Relaxed structures: Ba3In2O5Se

One point defect at a time was put into Ba3In2O5Se: Ba vacancy (12-fold site); Ba interstitial; Cu interstitial. The perfect cell has 33 atoms. Its lattice was held, and the atoms relaxed.

A neutral Ba vacancy (12-fold site) in Ba3In2O5Se (P4/mmm), 33-atom cell, relaxed in PBEsol:
{"group": "Cmmm", "cell": {"a": 5.952, "b": 17.856, "c": 11.502}, "sites": [["Ba", "4i", 0, 0.3374, 0], ["Ba", "4k", 0, 0, 0.3341], ["Ba", "8n", 0, 0.3313, 0.3456], ["In", "4l", 0, 0.5, 0.1737], ["In", "8n", 0, 0.165, 0.1744], ["O", "2b", 0, 0.5, 0], ["O", "4i", 0, 0.1875, 0], ["O", "8m", 0.25, 0.25, 0.2116], ["O", "16r", 0.2407, 0.4133, 0.2127], ["Se", "2c", 0, 0.5, 0.5], ["Se", "4j", 0, 0.1629, 0.5]]}

A neutral Ba vacancy (12-fold site) in Ba3In2O5Se (P4/mmm), 33-atom cell, relaxed in r2SCAN:
{"group": "Cmmm", "cell": {"a": 5.973, "b": 17.92, "c": 11.701}, "sites": [["Ba", "4i", 0, 0.3373, 0], ["Ba", "4k", 0, 0, 0.3327], ["Ba", "8n", 0, 0.3315, 0.3431], ["In", "4l", 0, 0.5, 0.171], ["In", "8n", 0, 0.1647, 0.1718], ["O", "2b", 0, 0.5, 0], ["O", "4i", 0, 0.1854, 0], ["O", "8m", 0.25, 0.25, 0.2077], ["O", "16r", 0.2413, 0.4136, 0.2099], ["Se", "2c", 0, 0.5, 0.5], ["Se", "4j", 0, 0.1639, 0.5]]}

A neutral Ba interstitial in Ba3In2O5Se (P4/mmm), 33-atom cell, relaxed in PBEsol:
34
Lattice="4.2088 4.2088 0 -8.4175 4.2088 0 0 0 11.5015" pbc="T T T"
Ba 4.038 4.038 0.063
O 1.808 4.2 1.725
O -4.218 6.017 1.725
In -2.194 2.129 1.949
In -2.079 6.223 1.949
In 1.74 1.74 1.996
O -4.216 2.159 2.535
O -2.05 4.201 2.535
O -0.336 1.788 2.804
O -6.63 3.873 2.804
Ba 3.531 3.531 3.405
Ba -4.192 4.207 3.89
Ba -0.002 4.226 3.89
Ba 0.964 0.964 5.055
Se -1.865 2.247 5.987
Se -1.961 6.553 5.987
Se 2.683 2.683 6.383
Ba -3.968 4.358 7.49
Ba 0.15 4.45 7.49
Ba 0.178 0.178 8.018
O -4.023 2.202 9.092
O 0.12 2.444 9.103
O -5.973 4.329 9.103
O -2.007 4.394 9.092
In -1.967 2.283 9.415
In -1.926 6.451 9.415
In 2.19 2.19 9.503
O 2.293 4.338 9.579
O -4.08 6.501 9.579
Ba -4.123 4.28 11.295
Ba 0.071 4.294 11.295
O 1.646 1.646 11.454
O -1.981 2.606 11.463
O -1.603 6.437 11.463

A neutral Ba interstitial in Ba3In2O5Se (P4/mmm), 33-atom cell, relaxed in r2SCAN:
34
Lattice="4.2238 4.2238 0 -8.4476 4.2238 0 0 0 11.7013" pbc="T T T"
Ba 4.081 4.081 0.045
O 1.825 4.233 1.767
O -4.214 6.049 1.767
In 1.765 1.765 2.034
In -2.201 2.141 1.968
In -2.083 6.246 1.968
O -4.229 2.178 2.528
O -2.046 4.218 2.528
O -0.329 1.801 2.772
O -6.646 3.895 2.772
Ba 3.552 3.552 3.463
Ba -4.196 4.217 3.935
Ba -0.006 4.251 3.935
Ba 0.995 0.995 5.085
Se -1.878 2.251 6.03
Se -1.973 6.57 6.03
Se 2.643 2.643 6.598
Ba -3.993 4.36 7.652
Ba 0.137 4.455 7.652
Ba 0.194 0.194 8.119
O -4.045 2.214 9.272
O 0.107 2.416 9.321
O -6.031 4.33 9.321
O -2.01 4.402 9.272
In -1.985 2.286 9.632
In -1.938 6.462 9.632
In 2.2 2.2 9.693
O 2.292 4.354 9.73
O -4.094 6.516 9.73
Ba -4.156 4.306 11.525
Ba 0.082 4.292 11.525
O 1.713 1.713 11.679
O -2.006 2.573 11.671
O -1.651 6.441 11.671

A neutral Cu interstitial in Ba3In2O5Se (P4/mmm), 33-atom cell, relaxed in PBEsol:
34
Lattice="4.2088 4.2088 0 -8.4175 4.2088 0 0 0 11.5015" pbc="T T T"
O 1.692 1.936 0.006
O -1.692 2.272 0.006
Ba -4.209 4.209 0.038
Ba 0.038 4.318 0.106
O -2.104 6.313 0.072
Ba -4.247 8.308 0.106
In -2.034 2.133 2.062
In 2.034 2.076 2.062
In -2.104 6.313 2.135
O -4.153 2.135 2.196
O 2.104 4.209 2.15
O -4.264 6.282 2.196
O -6.341 4.188 2.372
O -2.077 4.23 2.372
O 0 2.104 2.593
Ba -4.209 4.209 3.928
Ba 0.026 4.274 3.942
Ba -4.234 8.353 3.942
Se -2.162 2.145 5.638
Se -6.256 6.273 5.638
Se -2.104 6.313 5.662
Cu 0 2.104 6.35
Ba -4.209 4.209 7.631
Ba 0.043 4.573 7.646
Ba -4.252 8.053 7.646
O 0 2.104 8.541
O -6.39 4.166 9.124
O -2.028 4.251 9.124
O 2.104 4.209 9.345
O -4.125 2.224 9.411
O -4.292 6.193 9.411
In -1.955 2.147 9.461
In 1.955 2.062 9.461
In -2.104 6.313 9.534
